Relaxed surfaces of RbC4O3N2H4Cl (P21/c)

Miller indices refer to the conventional cell with roughly a = 8.8 Å, b = 8.7 Å, c = 13.2 Å, beta = 129.6°. A slab's termination, or an adsorbate's site, needn't be the most stable one. Unless it was free, the lattice is the bulk crystal's, which may come from another functional.

A (111) slab (48 C, 12 Cl, 48 H, 24 N, 36 O and 12 Rb atoms), relaxed in r2SCAN:
180
Lattice="12.319 0 0 -0.2332 15.9407 0 0 0 27.9607" pbc="T T F"
H 6.608 13.2 7.843
H 2.555 11.72 8.185
O 5.958 15.883 8.215
H 0.657 2.012 8.439
O 2.478 0.397 8.748
O 4.492 9.978 8.689
Cl 9.969 15.165 8.72
C 6.648 13.675 8.831
C 5.712 14.845 8.793
C 3.309 9.863 8.939
O 0.035 11.561 8.921
H 7.675 14.043 8.943
C 2.357 11.019 8.994
C 0.887 10.713 9.064
N 0.507 1.401 9.229
N 2.764 8.632 9.231
H 3.76 15.366 9.248
C 1.439 0.402 9.395
H 3.413 7.847 9.38
N 0.555 9.405 9.356
N 4.489 14.663 9.411
C 1.444 8.38 9.488
Rb 8.12 1.61 9.568
H 11.88 9.192 9.589
O 10.928 2.51 9.731
O 1.069 7.25 9.813
C 6.344 12.609 9.843
Rb 11.064 5.526 9.921
O 4.552 6.548 9.906
H 2.584 11.55 9.928
C 11.687 1.59 9.979
Cl 8.007 4.969 10.044
O 7.121 11.706 10.103
H 3.046 2.219 10.204
C 4.164 13.631 10.247
C 4.182 5.452 10.314
N 0.909 15.385 10.319
H 6.074 4.643 10.401
H 2.206 5.986 10.374
Rb 6.661 8.69 10.406
Cl 10.015 8.719 10.43
Rb 10.032 12.447 10.436
N 5.108 12.661 10.446
H 1.602 14.636 10.422
N 2.848 5.201 10.546
N 5.058 4.435 10.558
O 3.062 13.569 10.793
C 4.717 3.178 10.995
C 2.311 4.021 10.99
C 3.252 2.861 11.07
H 4.843 11.884 11.081
C -0.206 15.366 11.128
C 11.563 0.7 11.176
O 5.574 2.345 11.233
O 1.118 3.936 11.235
H 10.519 0.48 11.385
Cl 7.474 15.152 11.749
O 11.875 14.399 11.828
H 0.281 8.403 11.898
H 11.975 1.273 12.021
H 3.028 2.267 11.959
Cl 4.162 10.199 12.244
O -0.119 11.136 12.192
H 8.895 7.155 12.291
O 10.766 5.389 12.718
O 6.317 6.901 12.765
C 0.541 8.929 12.827
H 1.588 9.23 12.764
C 11.975 10.134 12.85
H 6.902 13.477 12.777
C 9.584 5.272 13.005
C 7.182 6.079 13.022
O 8.671 11.753 13.007
C 8.637 6.422 13.058
N 9.071 4.056 13.361
N 6.855 4.797 13.385
N 6.641 12.678 13.4
H 9.735 3.285 13.52
H 10.102 10.734 13.47
Rb 1.758 13.012 13.459
Rb 5.36 0.611 13.645
C 7.75 3.788 13.589
H 5.852 4.575 13.553
N 10.839 10.032 13.611
C 7.574 11.694 13.561
Cl 2.101 0.503 13.832
O 4.628 13.617 13.799
C 0.324 7.923 13.913
H 9.274 13.76 13.926
O 10.924 2.047 14.004
O 7.386 2.671 13.957
H 8.804 6.899 14.035
C 5.434 12.736 14.048
Cl 3.891 4.216 14.129
O 1.131 7.042 14.161
Rb 0.631 4.107 14.316
H 0.14 0.143 14.408
C 10.561 0.93 14.372
H 8.576 1.433 14.441
C 10.503 8.965 14.399
N 7.238 10.627 14.35
Rb 4 7.647 14.502
H 7.975 9.925 14.491
N 9.24 0.662 14.599
N 11.436 7.98 14.561
N 11.223 15.862 14.575
C 9.441 14.237 14.903
C 10.896 14.58 14.939
O 9.407 8.905 14.953
C 8.493 15.387 14.955
C 6.102 10.525 15.111
C 5.218 11.729 15.134
H 11.176 7.182 15.183
H 4.171 11.429 15.197
O 11.761 13.758 15.196
O 7.312 15.27 15.243
Cl 1.596 10.459 15.716
H 9.182 13.504 15.67
O 5.878 9.523 15.768
H 6.335 3.445 15.94
H 2.964 2.451 16.001
O 6.203 6.259 16.132
H 5.477 12.255 16.063
Cl 10.603 5.507 16.212
H 7.792 4.238 16.575
O 4.874 0.783 16.726
O 0.418 2.374 16.727
C 6.747 4.018 16.785
C 5.964 5.293 16.833
C 2.74 1.857 16.891
H 0.915 8.775 16.879
C 3.68 0.697 16.971
C 1.274 1.54 16.966
O 2.696 7.09 17.167
N 0.934 0.283 17.403
N 2.91 15.457 17.414
H 4.157 6.023 17.539
N 0.65 7.998 17.515
Rb 8.045 8.212 17.525
Cl 8.062 11.94 17.531
H 12.236 0.075 17.559
N 4.85 5.274 17.642
Rb 11.416 11.968 17.555
H 3.553 14.673 17.587
C 1.576 15.207 17.647
C 1.595 7.028 17.713
H 2.946 2.499 17.757
O 10.956 8.953 17.858
Cl 10.071 15.689 17.917
C 6.623 3.128 17.982
H 3.174 9.109 18.033
Rb 7.014 15.133 18.039
C 11.733 8.049 18.118
O 4.689 13.409 18.148
O 1.206 14.11 18.054
O 7.382 2.208 18.23
Rb 10.191 3.108 18.393
H 6.198 11.467 18.371
N 1.269 5.996 18.549
C 4.314 12.279 18.472
C 4.553 4.316 18.566
N 5.203 11.254 18.605
H 2.345 12.812 18.581
N 5.484 3.317 18.732
H 1.999 5.293 18.713
N 2.994 12.027 18.73
C 4.871 9.945 18.897
H 10.402 6.615 19.018
O 5.723 9.098 19.04
C 3.402 9.64 18.967
C 2.449 10.796 19.022
C 11.429 6.984 19.13
O 3.513 4.321 19.213
Cl 8.109 5.494 19.24
C 0.047 5.813 19.168
O 1.267 10.68 19.272
H 5.335 2.706 19.521
O 12.12 4.776 19.746
H 3.204 8.938 19.776
H 11.469 7.459 20.118
